Relaxed structures: Fm-3m Ag(110) on Pnma Ca3AsN(100)

11 cells of Ag(110) on 2 of Ca3AsN(100), with [3-3-2] along [010]; the film is strained by −0.8% and −1.1% in the plane and +1.1% along its normal. The learned potential PET-MAD placed the film on the substrate, for up to three pairs of terminations. DFT then relaxed up to 6 Å on each side of the interface, with the rest of the substrate held and the rest of the film rigid, and the same atoms of each slab alone.

The strained slab of Fm-3m Ag(110) alone (Ag88), relaxed in r2SCAN+rVV10:
88
Lattice="0 9.4959 0 -13.3986 0 0 0 0 24" pbc="T T F"
Ag -2.312 0.346 6.977
Ag -7.185 1.209 6.977
Ag -12.057 2.072 6.977
Ag -3.53 2.935 6.977
Ag -8.403 3.799 6.977
Ag -13.275 4.662 6.977
Ag -4.748 5.525 6.977
Ag -9.621 6.388 6.977
Ag -1.094 7.252 6.977
Ag -5.967 8.115 6.977
Ag -10.839 8.978 6.977
Ag -4.746 0.776 8.329
Ag -9.619 1.64 8.329
Ag -1.092 2.503 8.329
Ag -5.965 3.366 8.329
Ag -10.837 4.229 8.329
Ag -2.31 5.093 8.329
Ag -7.183 5.956 8.329
Ag -12.055 6.819 8.329
Ag -3.528 7.683 8.329
Ag -8.401 8.546 8.329
Ag -13.273 9.409 8.329
Ag -2.309 0.345 9.832
Ag -7.181 1.208 9.832
Ag -12.053 2.071 9.832
Ag -3.527 2.935 9.832
Ag -8.399 3.798 9.832
Ag -13.271 4.661 9.832
Ag -4.745 5.524 9.832
Ag -9.617 6.388 9.832
Ag -1.091 7.251 9.832
Ag -5.963 8.114 9.832
Ag -10.835 8.977 9.832
Ag -4.744 0.776 11.272
Ag -9.616 1.64 11.272
Ag -1.089 2.503 11.272
Ag -5.962 3.366 11.272
Ag -10.834 4.229 11.272
Ag -2.308 5.093 11.272
Ag -7.18 5.956 11.272
Ag -12.052 6.819 11.272
Ag -3.526 7.683 11.272
Ag -8.398 8.546 11.272
Ag -13.27 9.409 11.272
Ag -2.307 0.344 12.731
Ag -7.179 1.208 12.731
Ag -12.051 2.071 12.731
Ag -3.525 2.934 12.731
Ag -8.397 3.797 12.731
Ag -13.269 4.661 12.731
Ag -4.743 5.524 12.731
Ag -9.615 6.387 12.731
Ag -1.089 7.25 12.731
Ag -5.961 8.114 12.731
Ag -10.833 8.977 12.731
Ag -4.745 0.776 14.173
Ag -9.618 1.64 14.173
Ag -1.091 2.503 14.173
Ag -5.964 3.366 14.173
Ag -10.836 4.229 14.173
Ag -2.309 5.093 14.173
Ag -7.182 5.956 14.173
Ag -12.054 6.819 14.173
Ag -3.527 7.682 14.173
Ag -8.4 8.546 14.173
Ag -13.272 9.409 14.173
Ag -2.311 0.342 15.674
Ag -7.183 1.206 15.674
Ag -12.055 2.069 15.674
Ag -3.529 2.932 15.674
Ag -8.401 3.795 15.674
Ag -13.273 4.659 15.674
Ag -4.747 5.522 15.674
Ag -9.619 6.385 15.674
Ag -1.093 7.248 15.674
Ag -5.965 8.112 15.674
Ag -10.837 8.975 15.674
Ag -4.75 0.774 17.023
Ag -9.622 1.637 17.023
Ag -1.095 2.501 17.023
Ag -5.968 3.364 17.023
Ag -10.84 4.227 17.023
Ag -2.313 5.09 17.023
Ag -7.186 5.954 17.023
Ag -12.058 6.817 17.023
Ag -3.532 7.68 17.023
Ag -8.404 8.543 17.023
Ag -13.276 9.407 17.023

The interface (Ag88As28Ca84N28), relaxed in r2SCAN+rVV10:
228
Lattice="0 9.4959 0 -13.3986 0 0 0 0 48" pbc="T T F"
Ca -7.816 0.003 6.952
Ca -1.116 0.003 6.952
Ca -12.214 4.774 7.038
Ca -5.515 4.774 7.038
Ca -10.19 2.331 8.131
Ca -3.49 2.331 8.131
N -9.724 9.48 8.096
N -3.025 9.48 8.096
N -10.305 4.74 8.165
N -3.606 4.74 8.165
Ca -9.93 7.116 8.164
Ca -3.23 7.116 8.164
As -13.325 2.322 8.358
As -6.625 2.322 8.358
As -13.395 7.115 8.384
As -6.695 7.115 8.384
Ca -8.221 4.609 9.553
Ca -1.522 4.609 9.553
Ca -11.745 9.379 9.758
Ca -5.046 9.379 9.758
Ca -8.408 0.146 9.962
Ca -1.708 0.146 9.962
Ca -11.526 4.861 10.144
Ca -4.826 4.861 10.144
Ca -13.172 2.372 11.538
As -10.049 2.382 11.453
Ca -6.473 2.372 11.538
As -3.35 2.382 11.453
N -6.735 4.745 11.542
N -0.036 4.745 11.542
Ca -6.896 7.112 11.498
Ca -0.197 7.112 11.498
As -10.073 7.176 11.573
As -3.374 7.176 11.573
N -13.391 9.489 11.556
N -6.692 9.489 11.556
Ca -8.574 0.17 12.986
Ca -1.874 0.17 12.986
Ca -8.574 4.578 12.986
Ca -1.874 4.578 12.986
Ca -11.923 4.918 13.385
Ca -5.224 4.918 13.385
Ca -11.923 9.326 13.385
Ca -5.224 9.326 13.385
As -6.706 2.374 14.772
As -0.006 2.374 14.772
Ca -9.815 7.122 14.829
Ca -3.116 7.122 14.829
N -10.049 0 14.858
N -3.35 0 14.858
Ca -10.283 2.374 14.887
Ca -3.583 2.374 14.887
N -10.049 4.748 14.858
N -3.35 4.748 14.858
As -13.392 7.122 14.944
As -6.693 7.122 14.944
Ca -8.175 0.17 16.331
Ca -1.475 0.17 16.331
Ca -8.175 4.578 16.331
Ca -1.475 4.578 16.331
Ca -11.524 4.918 16.73
Ca -4.825 4.918 16.73
Ca -11.524 9.326 16.73
Ca -4.825 9.326 16.73
As -10.043 2.374 18.117
As -3.343 2.374 18.117
N -6.699 0 18.203
N 0 0 18.203
Ca -13.165 2.374 18.232
Ca -6.466 2.374 18.232
N -6.699 4.748 18.203
N 0 4.748 18.203
Ca -6.933 7.122 18.174
Ca -0.234 7.122 18.174
As -10.055 7.122 18.289
As -3.356 7.122 18.289
Ca -8.574 0.17 19.676
Ca -1.874 0.17 19.676
Ca -8.574 4.578 19.676
Ca -1.874 4.578 19.676
Ca -11.923 4.918 20.075
Ca -5.224 4.918 20.075
Ca -11.923 9.326 20.075
Ca -5.224 9.326 20.075
N -10.049 0 21.548
N -3.35 0 21.548
As -6.706 2.374 21.462
As -0.006 2.374 21.462
N -10.049 4.748 21.548
N -3.35 4.748 21.548
Ca -9.815 7.122 21.519
Ca -3.116 7.122 21.519
Ca -10.283 2.374 21.578
Ca -3.583 2.374 21.578
As -13.392 7.122 21.634
As -6.693 7.122 21.634
Ca -8.175 0.17 23.021
Ca -1.475 0.17 23.021
Ca -8.175 4.578 23.021
Ca -1.475 4.578 23.021
Ca -11.524 4.918 23.42
Ca -4.825 4.918 23.42
Ca -11.524 9.326 23.42
Ca -4.825 9.326 23.42
As -10.043 2.325 24.817
Ca -6.904 7.122 24.812
Ca -0.23 7.125 24.781
N -6.675 -0.001 24.871
Ca -13.282 2.385 24.946
Ca -6.472 2.37 24.907
As -3.309 2.359 24.86
N -6.661 4.744 24.869
N -13.393 4.76 24.898
As -10.045 7.12 24.944
N -0.027 9.49 24.865
As -3.361 7.13 24.955
Ca -8.541 4.62 26.259
Ca -1.863 4.809 26.387
Ca -11.767 9.332 26.475
Ca -8.348 0.093 26.585
Ca -5.01 9.297 26.553
Ca -1.677 0.004 26.677
Ca -11.931 4.873 26.828
Ca -5.193 4.889 26.839
As -0.216 7.141 27.948
As -6.681 7.188 27.93
As -6.744 2.352 28.008
Ca -3.45 2.385 28.004
As -13.385 2.383 28.055
Ca -10.169 2.368 28.061
N -9.788 4.737 28.128
Ca -9.892 7.128 28.186
N -10.346 9.488 28.167
N -3.252 4.705 28.331
N -3.538 0.062 28.365
Ca -3.335 7.143 28.655
Ca -7.782 4.719 29.534
Ca -1.365 4.586 29.63
Ca -12.286 9.483 29.646
Ca -5.418 0.181 29.694
Ag -9.338 0.315 30.013
Ag -10.665 4.46 30.061
Ag -12.494 6.457 30.148
Ag -7.57 7.76 30.251
Ag -2.528 0.84 30.487
Ag -4.194 3.886 30.552
Ag -12.669 2.752 30.908
Ag -7.458 2.036 30.961
Ag -1.401 7.785 31.041
Ag -5.287 6.435 31.073
Ag -10.057 7.124 31.248
Ag -10.074 2.366 32.068
Ag -4.974 1.654 32.296
Ag -1.752 3.089 32.266
Ag -2.829 5.771 32.285
Ag -3.863 8.473 32.274
Ag -0.378 0.612 32.381
Ag -6.357 4.138 32.4
Ag -11.431 4.975 32.507
Ag -8.704 9.266 32.508
Ag -7.65 6.599 32.63
Ag -12.477 7.616 32.585
Ag -6.254 8.917 33.742
Ag -11.229 0.264 33.782
Ag -7.592 1.972 33.789
Ag -12.536 2.76 33.762
Ag -8.911 4.459 33.79
Ag -0.462 5.315 33.758
Ag -2.766 1.032 33.875
Ag -3.948 3.715 33.875
Ag -5.155 6.301 33.89
Ag -1.557 7.937 33.876
Ag -10.065 7.115 33.996
Ag -0.289 0.628 35.289
Ag -5.191 1.533 35.287
Ag -10.068 2.362 35.251
Ag -1.528 3.203 35.285
Ag -6.434 4.11 35.291
Ag -11.325 4.926 35.303
Ag -2.749 5.822 35.317
Ag -12.519 7.528 35.338
Ag -3.968 8.416 35.312
Ag -8.801 9.301 35.302
Ag -7.606 6.703 35.355
Ag -11.279 0.21 36.735
Ag -2.753 1.073 36.735
Ag -7.625 1.936 36.735
Ag -12.497 2.799 36.735
Ag -3.971 3.663 36.735
Ag -8.843 4.526 36.735
Ag -0.317 5.389 36.735
Ag -5.189 6.252 36.735
Ag -10.061 7.116 36.735
Ag -1.535 7.979 36.735
Ag -6.407 8.842 36.735
Ag -0.319 0.641 38.176
Ag -5.191 1.505 38.176
Ag -10.063 2.368 38.176
Ag -1.537 3.231 38.176
Ag -6.409 4.095 38.176
Ag -11.282 4.958 38.176
Ag -2.755 5.821 38.176
Ag -7.627 6.684 38.176
Ag -12.5 7.548 38.176
Ag -3.973 8.411 38.176
Ag -8.845 9.274 38.176
Ag -11.283 0.207 39.677
Ag -2.756 1.071 39.677
Ag -7.629 1.934 39.677
Ag -12.501 2.797 39.677
Ag -3.974 3.661 39.677
Ag -8.847 4.524 39.677
Ag -0.32 5.387 39.677
Ag -5.192 6.25 39.677
Ag -10.065 7.114 39.677
Ag -1.538 7.977 39.677
Ag -6.41 8.84 39.677
Ag -0.323 0.639 41.026
Ag -5.195 1.503 41.026
Ag -10.068 2.366 41.026
Ag -1.541 3.229 41.026
Ag -6.413 4.092 41.026
Ag -11.286 4.956 41.026
Ag -2.759 5.819 41.026
Ag -7.631 6.682 41.026
Ag -12.504 7.545 41.026
Ag -3.977 8.409 41.026
Ag -8.849 9.272 41.026
